Relaxed structures from a DFT study of V on Si's site at the Si core of the basal 90° Shockley partial in SiC (P63mc)

They can include metastable forms and reference structures, such as a clean host or a free molecule. Learned potentials proposed many of the starting structures, and made any amorphous part.

The defect in the dipole's cell (C448Si447V, net moment 1 μB), relaxed in r2SCAN:
896
Lattice="19.5527 -20.1928 -1.5565 17.7566 20.1928 1.5522 0 0 12.3107" pbc="T T T"
Si 8.975 -2.387 -0.185
C 8.891 -5.505 -0.063
C 17.581 -17.965 -0.014
Si 19.372 -17.342 -0.009
C 19.455 -15.449 -0.011
Si 15.938 -14.797 -0.011
Si 21.244 -14.823 -0.012
C 15.97 -12.906 -0.011
C 21.284 -12.92 -0.013
Si 14.205 -12.277 -0.011
Si 19.512 -12.287 -0.012
Si 24.853 -12.307 -0.021
C 14.204 -10.404 -0.012
C 19.52 -10.395 -0.012
C 24.866 -10.394 -0.015
Si 12.429 -9.792 -0.014
Si 17.742 -9.766 -0.011
Si 23.085 -9.752 -0.013
Si 28.434 -9.758 -0.017
C 12.411 -7.918 -0.019
C 17.72 -7.873 -0.01
C 23.077 -7.84 -0.01
C 28.445 -7.826 -0.011
Si 8.884 -7.354 -0.035
Si 14.17 -7.284 -0.012
Si 19.489 -7.24 -0.01
Si 24.86 -7.192 -0.01
Si 30.242 -7.21 -0.015
C 14.129 -5.407 -0.009
C 19.434 -5.35 -0.008
C 24.83 -5.276 -0.007
C 30.275 -5.301 -0.016
Si 10.645 -4.888 -0.019
Si 5.411 -4.812 -0.021
Si 15.873 -4.749 -0.007
Si 21.199 -4.704 -0.009
Si 32.095 -4.694 -0.01
Si 26.617 -4.602 0.025
C 10.653 -3.057 -0.009
C 5.494 -2.926 -0.019
C 15.771 -2.857 0.001
C 21.08 -2.808 -0.01
C 32.197 -2.79 -0.007
Si 13.987 -2.254 0.003
Si 3.794 -2.238 0.01
Si 19.26 -2.196 -0.005
Si 24.62 -2.102 0.016
Si 30.414 -2.124 -0.033
C 13.782 -0.367 0.027
C 19.049 -0.311 -0.002
C 36.016 -0.304 -0.006
C 4.058 -0.345 0.071
Si 5.934 0.244 0.122
Si 11.989 0.229 0.07
C 26.518 -2.658 0.152
Si 27.153 0.539 0.378
Si 9.405 0.204 1.201
C 8.074 -3.028 1.362
Si 25.062 0.535 1.409
C 8.967 2.096 1.412
C 20.233 -17.979 1.533
C 22.12 -15.464 1.529
C 16.806 -15.433 1.527
Si 18.584 -14.808 1.527
Si 23.92 -14.849 1.521
C 13.325 -12.885 1.528
C 18.623 -12.912 1.527
C 23.954 -12.936 1.52
Si 16.856 -12.282 1.527
Si 22.179 -12.293 1.525
C 11.549 -10.412 1.527
C 16.859 -10.399 1.527
C 22.191 -10.392 1.526
C 27.54 -10.405 1.521
Si 9.772 -9.809 1.524
Si 15.084 -9.778 1.527
Si 20.408 -9.761 1.527
Si 25.761 -9.75 1.524
C 9.765 -7.944 1.511
C 15.062 -7.894 1.526
C 20.391 -7.86 1.529
C 25.763 -7.826 1.528
Si 11.529 -7.326 1.526
Si 16.823 -7.257 1.529
Si 22.167 -7.223 1.529
Si 27.55 -7.181 1.53
C 6.259 -5.456 1.515
C 11.509 -5.465 1.529
C 16.771 -5.372 1.532
C 22.118 -5.328 1.531
C 27.558 -5.256 1.54
Si 8.031 -4.877 1.457
Si 13.241 -4.788 1.529
Si 18.525 -4.726 1.532
Si 23.89 -4.668 1.533
Si 29.392 -4.655 1.528
C 2.894 -2.871 1.541
C 13.167 -2.897 1.541
C 18.409 -2.832 1.535
C 23.76 -2.775 1.541
C 29.464 -2.758 1.528
Si 6.375 -2.358 1.526
Si 11.396 -2.311 1.525
Si 16.607 -2.216 1.541
Si 21.927 -2.172 1.536
Si 33.135 -2.176 1.531
C 21.679 -0.29 1.535
C 33.368 -0.282 1.503
Si 19.883 0.33 1.543
Si 35.167 0.336 1.525
Si 29.929 0.391 1.524
C 14.379 2.178 1.55
C 19.718 2.222 1.543
Si 5.183 2.798 1.544
Si 10.751 2.758 1.515
Si 16.15 2.822 1.546
Si 21.461 2.868 1.543
Si 31.858 2.891 1.544
C 5.249 4.699 1.535
C 10.687 4.661 1.53
C 16.065 4.713 1.542
C 21.392 4.752 1.547
C 31.92 4.777 1.543
Si 7.056 5.31 1.508
Si 12.468 5.316 1.539
Si 17.835 5.356 1.543
Si 28.424 5.455 1.549
C 7.077 7.232 1.526
C 12.443 7.227 1.54
C 17.797 7.251 1.543
C 23.117 7.285 1.549
C 28.425 7.32 1.543
Si 10.654 7.855 1.537
Si 16.012 7.87 1.543
Si 21.34 7.889 1.545
Si 26.65 7.914 1.549
C 10.659 9.773 1.541
C 16.008 9.764 1.543
C 21.329 9.766 1.543
C 26.644 9.775 1.539
Si 14.231 10.401 1.543
Si 19.559 10.396 1.543
Si 24.868 10.383 1.54
C 14.255 12.307 1.546
C 19.574 12.287 1.544
C 24.867 12.25 1.535
Si 16.044 12.929 1.546
Si 21.349 12.899 1.542
C 16.102 14.823 1.549
C 21.392 14.781 1.543
Si 17.898 15.449 1.549
Si 27.67 -2.08 1.624
C 11.154 -0.421 1.592
C 1.349 -0.316 1.551
C 16.387 -0.331 1.559
Si 3.155 0.303 1.567
Si 14.567 0.285 1.583
C 3.355 2.195 1.55
C 30.083 2.285 1.559
C 24.905 2.388 1.553
Si 26.658 2.992 1.607
C 26.662 4.847 1.576
Si 23.142 5.407 1.554
C 18.014 17.346 1.555
Si 16.266 17.993 1.553
C 28.155 -0.232 1.739
C 6.747 -0.522 1.758
C 8.278 -0.527 2.471
Si 8.81 -2.358 2.905
Si 8.883 -7.341 3.045
C 8.88 -5.481 3.02
Si 10.619 -4.832 3.049
Si 24.678 -2.117 3.046
C 30.822 -0.25 3.016
C 24.402 -0.235 3.005
Si 7.941 2.72 2.971
C 7.954 4.643 3.025
C 17.576 -17.965 3.066
Si 19.368 -17.341 3.069
C 19.453 -15.448 3.067
Si 15.949 -14.783 3.067
Si 21.241 -14.821 3.066
C 15.976 -12.898 3.067
C 21.282 -12.919 3.064
Si 14.208 -12.279 3.068
Si 19.511 -12.287 3.066
Si 24.855 -12.309 3.057
C 14.206 -10.406 3.067
C 19.52 -10.395 3.066
C 24.867 -10.396 3.062
Si 12.431 -9.797 3.065
Si 17.741 -9.767 3.067
Si 23.085 -9.753 3.065
Si 28.433 -9.757 3.062
C 12.418 -7.928 3.059
C 17.719 -7.875 3.068
C 23.077 -7.842 3.067
C 28.443 -7.826 3.07
Si 14.173 -7.285 3.063
Si 19.488 -7.241 3.068
Si 24.859 -7.195 3.067
Si 30.238 -7.205 3.073
C 14.132 -5.408 3.064
C 19.433 -5.352 3.071
C 24.832 -5.283 3.067
C 30.267 -5.289 3.082
Si 5.412 -4.818 3.064
Si 15.872 -4.747 3.07
Si 21.197 -4.706 3.07
Si 32.094 -4.699 3.073
Si 26.624 -4.615 3.074
C 5.5 -2.94 3.072
C 10.576 -2.937 3.056
C 15.768 -2.854 3.078
C 21.072 -2.815 3.073
C 32.192 -2.804 3.078
C 26.573 -2.685 3.087
Si 3.79 -2.247 3.08
Si 13.978 -2.248 3.085
Si 19.257 -2.199 3.076
Si 30.421 -2.113 3.069
C 13.696 -0.366 3.14
C 3.975 -0.349 3.11
C 19.038 -0.315 3.074
C 36.007 -0.302 3.076
Si 5.768 0.241 3.146
Si 0.508 0.322 3.093
Si 17.241 0.311 3.087
Si 22.545 0.362 3.052
Si 32.567 0.359 3.052
C 6.069 2.132 3.067
C 11.66 2.12 3.086
C 17.066 2.205 3.082
C 22.349 2.249 3.083
C 32.711 2.254 3.077
Si 2.489 2.832 3.092
Si 13.45 2.783 3.089
Si 18.82 2.845 3.08
Si 24.066 2.931 3.104
Si 34.486 2.87 3.077
Si 29.276 2.997 3.094
C 13.375 4.681 3.08
C 18.737 4.731 3.081
C 24.027 4.802 3.102
C 29.299 4.849 3.084
Si 9.758 5.28 3.064
Si 15.155 5.335 3.082
Si 20.497 5.375 3.084
Si 25.78 5.445 3.109
Si 31.069 5.434 3.082
C 9.758 7.21 3.074
C 15.121 7.238 3.081
C 20.461 7.264 3.083
C 25.768 7.311 3.092
Si 7.978 7.866 3.068
Si 13.333 7.86 3.081
Si 18.682 7.879 3.082
Si 23.993 7.904 3.087
Si 29.31 7.917 3.083
C 13.333 9.766 3.082
C 18.673 9.765 3.082
C 23.984 9.77 3.08
Si 11.555 10.418 3.081
Si 16.9 10.399 3.082
Si 22.212 10.391 3.081
C 11.573 12.339 3.086
C 16.922 12.297 3.084
C 22.218 12.271 3.08
Si 13.372 12.948 3.084
Si 18.702 12.918 3.084
Si 23.992 12.868 3.073
C 13.421 14.848 3.087
C 18.758 14.807 3.086
Si 20.543 15.427 3.084
Si 15.231 15.466 3.088
C 15.344 17.364 3.091
Si 18.918 17.979 3.095
Si 11.819 0.22 3.187
C 27.524 2.378 3.152
Si 27.875 0.568 3.447
Si 8.34 0.214 4.293
C 8.059 -3.007 4.496
Si 29.972 0.537 4.474
C 8.795 2.082 4.502
C 20.232 -17.978 4.607
Si 22.038 -17.358 4.61
C 22.119 -15.463 4.603
C 16.804 -15.435 4.606
Si 18.583 -14.81 4.607
Si 23.919 -14.847 4.596
C 13.322 -12.892 4.607
C 18.623 -12.913 4.606
C 23.954 -12.936 4.596
Si 16.856 -12.282 4.607
Si 22.178 -12.293 4.602
C 11.549 -10.413 4.604
C 16.859 -10.398 4.607
C 22.191 -10.392 4.604
C 27.539 -10.407 4.598
Si 9.773 -9.81 4.599
Si 15.084 -9.776 4.605
Si 20.409 -9.76 4.605
Si 25.761 -9.75 4.602
C 9.766 -7.947 4.584
C 15.061 -7.892 4.604
C 20.393 -7.859 4.607
C 25.762 -7.826 4.606
Si 11.528 -7.324 4.589
Si 16.823 -7.257 4.606
Si 22.17 -7.221 4.607
Si 27.546 -7.176 4.611
C 6.259 -5.463 4.597
C 11.507 -5.459 4.582
C 16.77 -5.372 4.609
C 22.124 -5.323 4.608
C 27.537 -5.243 4.622
Si 8.022 -4.869 4.556
Si 13.248 -4.799 4.603
Si 18.524 -4.726 4.61
Si 23.903 -4.666 4.606
Si 29.343 -4.605 4.607
C 2.898 -2.865 4.621
C 13.181 -2.919 4.613
C 18.406 -2.834 4.613
C 23.806 -2.764 4.6
C 29.343 -2.631 4.603
Si 11.415 -2.364 4.626
Si 6.379 -2.299 4.608
Si 16.607 -2.217 4.617
Si 21.944 -2.171 4.604
Si 33.136 -2.176 4.608
C 1.364 -0.316 4.641
C 16.4 -0.331 4.624
C 21.686 -0.292 4.581
C 33.365 -0.283 4.607
Si 14.591 0.287 4.64
Si 19.885 0.329 4.603
Si 35.163 0.337 4.617
Si 25.114 0.389 4.602
C 3.369 2.19 4.634
C 14.394 2.18 4.623
C 19.715 2.221 4.617
C 24.954 2.287 4.634
C 30.14 2.388 4.623
Si 10.682 2.685 4.598
Si 5.203 2.784 4.627
Si 16.157 2.825 4.621
Si 21.457 2.867 4.618
Si 31.891 2.934 4.619
C 10.654 4.62 4.609
C 5.256 4.689 4.615
C 16.069 4.714 4.62
C 21.39 4.752 4.622
C 31.94 4.807 4.619
Si 7.063 5.296 4.587
Si 12.451 5.296 4.616
Si 17.837 5.357 4.62
Si 23.137 5.418 4.629
Si 28.424 5.445 4.633
C 7.08 7.224 4.603
C 12.435 7.216 4.617
C 17.798 7.252 4.621
C 23.113 7.291 4.625
C 28.425 7.313 4.624
Si 10.652 7.855 4.614
Si 16.013 7.87 4.62
Si 21.338 7.891 4.622
Si 26.651 7.913 4.628
C 10.658 9.773 4.618
C 16.008 9.765 4.62
C 21.328 9.768 4.62
C 26.644 9.773 4.617
Si 14.232 10.403 4.62
Si 19.558 10.397 4.621
Si 24.869 10.384 4.618
C 14.255 12.309 4.622
C 19.574 12.286 4.622
C 24.868 12.254 4.612
Si 16.044 12.929 4.623
Si 21.348 12.898 4.62
C 16.102 14.823 4.625
C 21.392 14.779 4.621
Si 17.898 15.451 4.626
C 18.013 17.349 4.633
Si 16.263 17.994 4.631
Si 27.383 -2.061 4.674
C 6.595 -0.402 4.687
Si 3.183 0.299 4.667
Si 26.666 2.973 4.679
C 26.66 4.833 4.651
C 11.024 -0.535 4.836
C 26.891 -0.23 4.8
C 9.482 -0.555 5.513
Si 8.975 -2.387 5.97
C 17.581 -17.965 6.142
Si 19.371 -17.342 6.146
C 19.455 -15.449 6.145
Si 15.938 -14.797 6.145
Si 21.244 -14.823 6.144
C 15.969 -12.907 6.144
C 21.284 -12.92 6.142
Si 14.205 -12.278 6.144
Si 19.512 -12.288 6.143
Si 24.853 -12.307 6.135
C 14.204 -10.404 6.143
C 19.52 -10.395 6.144
C 24.866 -10.395 6.14
Si 12.429 -9.793 6.142
Si 17.742 -9.766 6.144
Si 23.084 -9.753 6.143
Si 28.434 -9.759 6.138
C 12.411 -7.918 6.137
C 17.72 -7.873 6.145
C 23.076 -7.842 6.145
C 28.444 -7.83 6.144
Si 8.884 -7.354 6.12
Si 14.17 -7.284 6.143
Si 19.489 -7.24 6.146
Si 24.859 -7.195 6.146
Si 30.238 -7.207 6.136
C 8.891 -5.505 6.092
C 14.129 -5.407 6.146
C 19.434 -5.35 6.147
C 30.266 -5.29 6.131
Si 10.645 -4.888 6.136
Si 5.412 -4.812 6.134
Si 15.873 -4.749 6.149
Si 21.199 -4.705 6.146
Si 32.088 -4.691 6.141
C 10.653 -3.056 6.146
C 5.494 -2.926 6.136
C 21.079 -2.81 6.143
C 32.174 -2.786 6.136
Si 19.26 -2.197 6.149
Si 30.384 -2.111 6.125
C 24.229 -0.259 6.105
C 36.016 -0.304 6.149
C 30.646 -0.219 6.081
Si 22.483 0.352 6.13
Si 32.5 0.369 6.125
C 11.687 2.121 6.141
Si 7.952 2.724 6.09
C 7.957 4.646 6.125
Si 9.758 5.284 6.144
Si 7.978 7.865 6.145
C 24.83 -5.282 6.152
Si 26.621 -4.616 6.183
C 15.771 -2.858 6.156
C 26.567 -2.685 6.238
Si 13.987 -2.254 6.158
Si 3.795 -2.238 6.165
Si 24.639 -2.114 6.168
C 13.782 -0.367 6.182
C 4.058 -0.345 6.226
C 19.049 -0.312 6.152
Si 11.989 0.229 6.226
Si 0.503 0.323 6.167
Si 17.235 0.311 6.166
C 6.099 2.141 6.183
C 17.063 2.204 6.162
C 22.341 2.248 6.153
C 32.699 2.255 6.156
C 27.511 2.353 6.231
Si 13.463 2.795 6.153
Si 18.82 2.842 6.159
Si 24.061 2.936 6.156
Si 29.266 2.943 6.178
Si 34.482 2.867 6.158
C 13.38 4.688 6.155
C 18.737 4.73 6.16
C 24.024 4.804 6.16
C 29.292 4.817 6.17
Si 15.158 5.339 6.156
Si 20.497 5.374 6.161
Si 25.78 5.441 6.184
Si 31.062 5.422 6.161
C 9.758 7.211 6.151
C 15.123 7.24 6.158
C 20.462 7.263 6.161
C 25.768 7.308 6.169
Si 13.334 7.859 6.155
Si 18.682 7.878 6.16
Si 23.993 7.903 6.164
Si 29.31 7.917 6.161
C 13.335 9.764 6.157
C 18.673 9.765 6.16
C 23.984 9.77 6.157
Si 11.556 10.414 6.157
Si 16.9 10.398 6.16
Si 22.212 10.39 6.159
C 11.577 12.331 6.161
C 16.922 12.296 6.161
C 22.219 12.27 6.158
Si 13.373 12.947 6.162
Si 18.703 12.918 6.161
Si 23.993 12.865 6.153
C 13.424 14.846 6.165
C 18.759 14.808 6.163
Si 20.544 15.43 6.163
Si 15.231 15.465 6.165
C 15.343 17.363 6.168
Si 18.921 17.98 6.174
Si 5.934 0.244 6.277
Si 27.165 0.538 6.529
Si 9.405 0.204 7.356
C 8.074 -3.028 7.518
Si 8.031 -4.877 7.612
Si 25.07 0.538 7.562
C 8.967 2.096 7.568
C 20.233 -17.98 7.688
C 22.12 -15.465 7.684
C 16.806 -15.434 7.683
Si 18.584 -14.809 7.682
Si 23.92 -14.849 7.676
C 13.324 -12.887 7.684
C 18.623 -12.912 7.682
C 23.954 -12.937 7.676
Si 16.856 -12.283 7.682
Si 22.178 -12.294 7.68
C 11.549 -10.413 7.682
C 16.859 -10.399 7.682
C 22.191 -10.393 7.682
C 27.54 -10.406 7.677
Si 9.773 -9.809 7.679
Si 15.084 -9.778 7.682
Si 20.408 -9.761 7.683
Si 25.761 -9.751 7.679
C 9.765 -7.944 7.667
C 15.062 -7.895 7.681
C 20.391 -7.861 7.684
C 25.763 -7.829 7.684
Si 11.529 -7.326 7.681
Si 16.823 -7.257 7.684
Si 22.167 -7.224 7.684
Si 27.551 -7.186 7.688
C 6.259 -5.457 7.671
C 11.509 -5.465 7.684
C 16.771 -5.372 7.687
C 22.117 -5.329 7.686
C 27.56 -5.266 7.699
Si 13.241 -4.788 7.685
Si 18.525 -4.726 7.687
Si 23.89 -4.672 7.688
Si 29.392 -4.659 7.687
C 2.894 -2.871 7.696
C 13.167 -2.897 7.697
C 18.408 -2.833 7.689
C 23.764 -2.777 7.689
C 29.468 -2.762 7.688
Si 6.375 -2.358 7.681
Si 11.396 -2.311 7.681
Si 16.607 -2.217 7.697
Si 21.93 -2.172 7.686
Si 33.138 -2.177 7.675
Si 27.672 -2.09 7.749
C 11.154 -0.421 7.747
C 1.349 -0.316 7.706
C 16.387 -0.331 7.713
C 21.682 -0.291 7.684
C 33.366 -0.282 7.656
Si 3.155 0.303 7.723
Si 14.567 0.285 7.738
Si 19.885 0.33 7.694
Si 35.166 0.336 7.679
Si 29.928 0.389 7.682
C 3.355 2.195 7.706
C 14.379 2.178 7.705
C 19.719 2.222 7.697
C 30.082 2.283 7.716
C 24.904 2.389 7.71
Si 5.183 2.798 7.699
Si 10.751 2.758 7.67
Si 16.15 2.822 7.701
Si 21.462 2.868 7.695
Si 31.857 2.891 7.7
C 5.249 4.699 7.69
C 10.687 4.66 7.685
C 16.065 4.713 7.697
C 21.392 4.752 7.7
C 26.663 4.842 7.733
C 31.92 4.777 7.699
Si 7.056 5.31 7.663
Si 12.468 5.316 7.694
Si 17.835 5.356 7.698
Si 23.142 5.407 7.706
Si 28.424 5.453 7.706
C 7.078 7.232 7.681
C 12.443 7.227 7.695
C 17.797 7.251 7.698
C 23.116 7.285 7.702
C 28.425 7.318 7.699
Si 10.654 7.854 7.692
Si 16.012 7.87 7.698
Si 21.34 7.889 7.7
Si 26.65 7.914 7.705
C 10.658 9.772 7.695
C 16.008 9.764 7.698
C 21.329 9.766 7.698
C 26.644 9.775 7.694
Si 14.231 10.401 7.698
Si 19.559 10.396 7.698
Si 24.868 10.382 7.696
C 24.867 12.25 7.69
C 14.256 12.306 7.699
C 19.574 12.287 7.699
Si 16.044 12.928 7.7
Si 21.349 12.899 7.697
C 16.103 14.822 7.702
C 21.393 14.78 7.698
Si 17.898 15.449 7.703
C 18.014 17.346 7.708
Si 16.267 17.994 7.704
Si 26.658 2.985 7.763
C 6.747 -0.522 7.913
C 28.156 -0.241 7.891
C 8.278 -0.527 8.627
Si 8.809 -2.358 9.061
Si 7.941 2.72 9.127
C 17.576 -17.965 9.221
Si 19.368 -17.341 9.224
C 19.453 -15.448 9.222
Si 15.947 -14.785 9.223
Si 21.241 -14.821 9.221
C 15.975 -12.9 9.222
C 21.282 -12.919 9.219
Si 14.207 -12.28 9.224
Si 19.511 -12.288 9.221
Si 24.855 -12.309 9.213
C 14.206 -10.407 9.222
C 19.52 -10.395 9.222
C 24.868 -10.396 9.218
Si 12.431 -9.797 9.22
Si 17.741 -9.767 9.222
Si 23.084 -9.754 9.22
Si 28.434 -9.758 9.219
C 12.418 -7.928 9.215
C 17.719 -7.875 9.223
C 23.076 -7.844 9.223
C 28.445 -7.827 9.228
Si 8.883 -7.341 9.201
Si 14.173 -7.285 9.218
Si 19.488 -7.241 9.223
Si 24.858 -7.197 9.223
Si 30.243 -7.211 9.225
C 8.879 -5.481 9.175
C 14.132 -5.408 9.219
C 19.433 -5.352 9.226
C 24.827 -5.289 9.225
C 30.279 -5.303 9.229
Si 5.412 -4.818 9.22
Si 10.618 -4.832 9.204
Si 15.873 -4.747 9.226
Si 21.196 -4.706 9.225
Si 32.103 -4.702 9.223
Si 26.614 -4.616 9.221
C 5.499 -2.94 9.228
C 10.576 -2.937 9.211
C 15.768 -2.854 9.233
C 21.074 -2.814 9.225
C 32.222 -2.809 9.219
C 26.534 -2.697 9.172
Si 3.789 -2.248 9.235
Si 13.978 -2.248 9.24
Si 19.258 -2.198 9.229
Si 24.669 -2.109 9.198
Si 30.459 -2.13 9.221
C 19.039 -0.314 9.228
C 30.821 -0.256 9.173
C 36.006 -0.302 9.23
C 24.39 -0.229 9.156
Si 0.508 0.321 9.248
Si 17.241 0.312 9.241
Si 22.539 0.364 9.202
Si 32.566 0.357 9.208
C 6.069 2.132 9.222
C 11.66 2.12 9.241
C 17.066 2.205 9.237
C 22.344 2.251 9.236
C 32.71 2.252 9.233
Si 2.489 2.832 9.248
Si 13.45 2.783 9.245
Si 18.82 2.845 9.234
Si 34.485 2.869 9.232
C 7.954 4.643 9.181
C 13.375 4.681 9.235
C 18.738 4.731 9.236
C 29.296 4.842 9.24
Si 9.758 5.28 9.22
Si 15.155 5.335 9.237
Si 20.497 5.375 9.238
Si 31.067 5.43 9.238
C 9.758 7.209 9.229
C 15.122 7.238 9.237
C 20.462 7.264 9.238
C 25.768 7.31 9.247
Si 7.978 7.865 9.224
Si 13.333 7.86 9.236
Si 18.682 7.879 9.237
Si 23.993 7.904 9.242
Si 29.309 7.916 9.238
C 13.334 9.766 9.237
C 18.673 9.765 9.237
C 23.984 9.77 9.235
Si 11.555 10.417 9.234
Si 16.9 10.399 9.237
Si 22.212 10.391 9.236
C 11.574 12.338 9.236
C 16.922 12.297 9.239
C 22.218 12.27 9.235
Si 13.372 12.948 9.236
Si 18.702 12.918 9.239
Si 23.992 12.868 9.229
C 13.422 14.847 9.235
C 18.758 14.807 9.241
Si 20.543 15.427 9.239
Si 15.231 15.465 9.239
C 15.345 17.364 9.238
Si 18.918 17.979 9.249
C 13.697 -0.366 9.295
C 3.975 -0.349 9.265
Si 5.768 0.241 9.301
Si 11.819 0.22 9.342
C 27.522 2.36 9.313
Si 24.059 2.938 9.256
Si 29.273 2.987 9.252
C 24.024 4.807 9.255
Si 25.779 5.444 9.264
Si 27.859 0.533 9.614
Si 8.34 0.214 10.448
Si 29.966 0.52 10.635
C 9.766 -7.946 10.739
Si 11.528 -7.324 10.745
C 11.507 -5.459 10.737
Si 8.022 -4.869 10.711
C 8.059 -3.007 10.651
C 29.477 -2.696 10.747
C 21.682 -0.289 10.735
C 8.795 2.082 10.658
Si 7.063 5.296 10.743
C 20.232 -17.978 10.762
Si 22.038 -17.358 10.766
C 22.119 -15.463 10.758
C 16.804 -15.436 10.761
Si 18.583 -14.81 10.762
Si 23.919 -14.847 10.751
C 13.321 -12.893 10.763
C 18.622 -12.913 10.761
C 23.954 -12.936 10.752
Si 16.856 -12.283 10.762
Si 22.178 -12.293 10.757
C 11.549 -10.413 10.759
C 16.859 -10.399 10.762
C 22.191 -10.392 10.759
C 27.54 -10.407 10.754
Si 9.773 -9.81 10.754
Si 15.084 -9.776 10.76
Si 20.409 -9.76 10.76
Si 25.762 -9.749 10.757
C 15.062 -7.892 10.759
C 20.393 -7.859 10.762
C 25.764 -7.823 10.762
Si 16.823 -7.257 10.761
Si 22.169 -7.22 10.762
Si 27.549 -7.17 10.766
C 6.259 -5.463 10.752
C 16.77 -5.371 10.764
C 22.123 -5.322 10.763
C 27.547 -5.22 10.775
Si 13.248 -4.799 10.759
Si 18.524 -4.726 10.765
Si 23.9 -4.663 10.76
Si 29.382 -4.614 10.76
C 2.896 -2.865 10.776
C 13.181 -2.919 10.768
C 18.407 -2.833 10.768
C 23.802 -2.76 10.754
Si 11.415 -2.365 10.781
Si 6.379 -2.299 10.764
Si 16.608 -2.217 10.772
Si 21.941 -2.169 10.758
Si 33.146 -2.179 10.763
V 27.449 -2.086 10.831
C 6.595 -0.402 10.843
C 1.364 -0.317 10.796
C 16.401 -0.331 10.779
C 33.367 -0.285 10.762
Si 3.183 0.299 10.822
Si 14.592 0.287 10.795
Si 19.882 0.33 10.757
Si 35.164 0.336 10.772
Si 25.073 0.414 10.759
C 3.369 2.19 10.789
C 14.395 2.18 10.778
C 19.713 2.222 10.772
C 24.936 2.304 10.789
C 30.136 2.376 10.779
Si 10.682 2.685 10.754
Si 5.203 2.784 10.782
Si 16.158 2.825 10.776
Si 21.454 2.868 10.773
Si 31.888 2.929 10.774
Si 26.659 2.967 10.835
C 10.654 4.62 10.765
C 5.256 4.689 10.77
C 16.07 4.714 10.775
C 21.389 4.753 10.777
C 26.658 4.829 10.806
C 31.938 4.802 10.775
Si 12.451 5.296 10.771
Si 17.838 5.357 10.775
Si 23.136 5.419 10.784
Si 28.423 5.442 10.788
C 7.08 7.224 10.759
C 12.435 7.216 10.772
C 17.799 7.252 10.776
C 23.113 7.292 10.78
C 28.424 7.312 10.779
Si 10.652 7.855 10.769
Si 16.014 7.87 10.775
Si 21.338 7.892 10.778
Si 26.65 7.913 10.783
C 10.659 9.773 10.772
C 16.008 9.765 10.775
C 21.327 9.768 10.775
C 26.644 9.773 10.772
Si 14.231 10.403 10.775
Si 19.557 10.397 10.776
Si 24.869 10.384 10.773
C 14.255 12.31 10.776
C 19.573 12.287 10.777
C 24.868 12.254 10.767
Si 16.044 12.929 10.777
Si 21.348 12.898 10.775
C 16.102 14.824 10.779
C 21.392 14.779 10.776
Si 17.898 15.451 10.78
C 18.013 17.349 10.786
Si 16.263 17.994 10.783
C 11.024 -0.535 10.991
C 26.811 -0.2 10.97
C 9.482 -0.555 11.668
C 30.651 -0.227 12.238
Si 7.952 2.724 12.245
C 24.209 -0.252 12.266
Si 0.503 0.323 12.322
Si 17.235 0.311 12.322
Si 22.47 0.356 12.289
Si 32.503 0.366 12.281
C 6.099 2.141 12.338
C 11.687 2.121 12.297
C 17.063 2.204 12.318
C 22.335 2.251 12.31
C 32.699 2.253 12.311
Si 13.463 2.795 12.308
Si 18.819 2.842 12.315
Si 24.053 2.942 12.314
Si 29.265 2.941 12.333
Si 34.482 2.866 12.313
C 7.957 4.647 12.28
C 13.38 4.688 12.311
C 18.737 4.73 12.315
C 24.022 4.808 12.318
C 29.291 4.815 12.325
Si 9.758 5.284 12.299
Si 15.158 5.339 12.312
Si 20.497 5.374 12.317
Si 25.779 5.442 12.338
Si 31.061 5.421 12.316
C 9.759 7.212 12.306
C 15.123 7.24 12.313
C 20.462 7.263 12.317
C 25.768 7.309 12.323
Si 7.978 7.865 12.301
Si 13.334 7.859 12.31
Si 18.682 7.879 12.316
Si 23.992 7.903 12.319
Si 29.309 7.917 12.315
C 13.335 9.764 12.312
C 18.673 9.765 12.315
C 23.984 9.77 12.313
Si 11.558 10.413 12.313
Si 16.899 10.399 12.315
Si 22.211 10.39 12.314
C 11.579 12.329 12.317
C 16.921 12.297 12.316
C 22.218 12.27 12.313
Si 13.374 12.946 12.318
Si 18.702 12.918 12.316
Si 23.992 12.865 12.308
C 13.427 14.845 12.321
C 18.758 14.809 12.319
Si 20.543 15.43 12.318
Si 15.234 15.464 12.32
C 15.35 17.362 12.324
Si 18.919 17.98 12.329
C 27.509 2.354 12.388
